Relaxed structures: Ge0.875Sn0.125/Si0.3125Ge0.6875 on Si0.59Ge0.41(001)

Each layer is strained to the substrate's lattice, and an alloy is one quasirandom cell.

Bulk Si0.3125Ge0.6875, strained in its (001) plane (22 Ge and 10 Si atoms), relaxed in r2SCAN+rVV10:
32
Lattice="7.8079 0 0 0 7.8079 0 0 0 11.2336" pbc="T T T"
Si 0.029 0.024 0.69
Si 0.006 3.879 0.669
Ge 3.901 3.934 0.661
Ge 3.874 7.778 0.686
Si 1.93 0.002 2.073
Ge 5.879 0.005 2.067
Ge 1.926 3.902 2.078
Ge 5.884 3.898 2.071
Ge 1.97 1.922 3.499
Ge 5.836 1.948 3.522
Ge 1.936 5.886 3.474
Ge 5.873 5.859 3.497
Ge 0.004 1.922 4.944
Si 3.898 1.947 4.909
Ge 0.009 5.887 4.938
Ge 3.895 5.859 4.902
Ge 3.899 0.026 6.32
Ge 0.008 3.912 6.339
Ge 3.894 3.877 6.315
Si 0.004 7.801 6.344
Ge 5.881 7.785 7.734
Ge 1.925 0.003 7.757
Ge 1.952 3.901 7.781
Ge 5.853 3.928 7.757
Si 1.969 5.861 9.149
Si 1.917 1.947 9.154
Ge 5.894 1.944 9.16
Si 5.839 5.865 9.154
Ge 3.875 1.943 10.509
Ge 0.005 5.859 10.537
Si 3.9 5.866 10.488
Si 0.031 1.947 10.558

A superlattice of the two layers (77 Ge, 14 Si and 5 Sn atoms), relaxed in r2SCAN:
96
Lattice="7.8079 0 0 0 7.8079 0 0 0 34.7043" pbc="T T T"
Ge 3.917 3.875 0.745
Ge 3.913 0.023 0.776
Ge 7.796 3.927 0.755
Ge 7.803 7.777 0.787
Ge 1.948 3.927 2.158
Ge 5.862 3.91 2.223
Ge 1.95 7.779 2.215
Ge 5.863 7.792 2.241
Ge 1.876 1.978 3.556
Ge 5.942 1.951 3.652
Ge 1.978 5.821 3.67
Ge 5.838 5.846 3.713
Ge 0.055 1.975 5.125
Sn 3.861 1.969 5.145
Ge 0.026 5.83 5.109
Ge 3.886 5.817 5.189
Ge 0.105 7.794 6.516
Ge 0.032 3.917 6.615
Ge 3.779 7.726 6.65
Ge 3.892 3.961 6.751
Sn 5.886 0.05 8.065
Ge 5.905 3.889 8.087
Ge 1.922 3.939 8.17
Ge 1.901 7.763 8.155
Ge 1.877 1.946 9.558
Ge 5.956 2.052 9.632
Ge 1.933 5.853 9.69
Sn 5.849 5.793 9.785
Ge 0.032 1.975 11.14
Sn 3.896 1.971 11.156
Ge 0.106 5.844 11.248
Ge 3.78 5.84 11.285
Ge 0.024 0.011 12.613
Ge 0.047 3.901 12.653
Ge 3.882 7.754 12.749
Ge 3.859 3.959 12.789
Ge 5.903 3.941 14.115
Ge 5.904 7.772 14.101
Ge 1.903 3.912 14.199
Ge 1.904 7.805 14.15
Ge 5.957 1.946 15.496
Ge 1.852 1.943 15.57
Ge 1.91 5.869 15.636
Ge 5.897 5.864 15.622
Sn 3.923 1.945 17.042
Ge 3.904 5.864 17.036
Ge 7.79 1.944 17.087
Ge 7.806 5.867 17.136
Si 0.014 0.014 18.521
Si 7.8 3.893 18.49
Ge 3.912 3.992 18.561
Ge 3.883 7.72 18.582
Ge 1.906 3.91 19.923
Ge 5.903 3.919 19.943
Si 1.913 7.802 19.92
Ge 5.893 7.795 19.941
Ge 1.965 1.921 21.345
Ge 1.912 5.887 21.337
Ge 5.838 1.95 21.376
Ge 5.891 5.86 21.39
Ge 0.004 1.921 22.806
Si 3.895 1.948 22.762
Ge 0.014 5.888 22.834
Ge 3.886 5.859 22.759
Si 0.006 0.001 24.222
Ge 3.895 0.028 24.182
Ge 0.009 3.904 24.217
Ge 3.89 3.876 24.178
Ge 1.927 0.006 25.632
Ge 5.85 3.925 25.629
Ge 5.878 7.787 25.605
Ge 1.954 3.897 25.656
Si 1.918 1.947 27.031
Ge 5.893 1.943 27.038
Si 1.969 5.861 27.022
Si 5.839 5.865 27.027
Si 0.034 1.948 28.439
Ge 3.872 1.94 28.385
Ge 0.006 5.858 28.418
Si 3.899 5.867 28.363
Si 0.034 0.024 29.807
Si 0.009 3.877 29.789
Ge 3.899 3.932 29.765
Ge 3.87 7.778 29.798
Si 1.932 0 31.198
Ge 5.878 0.009 31.176
Ge 1.935 3.901 31.198
Ge 5.876 3.891 31.18
Ge 1.976 1.921 32.629
Ge 5.832 1.945 32.642
Ge 1.947 5.883 32.602
Ge 5.861 5.859 32.594
Si 3.905 1.939 34.05
Ge 3.912 5.863 34.038
Ge 7.8 5.862 34.025
Ge 0 1.94 34.064
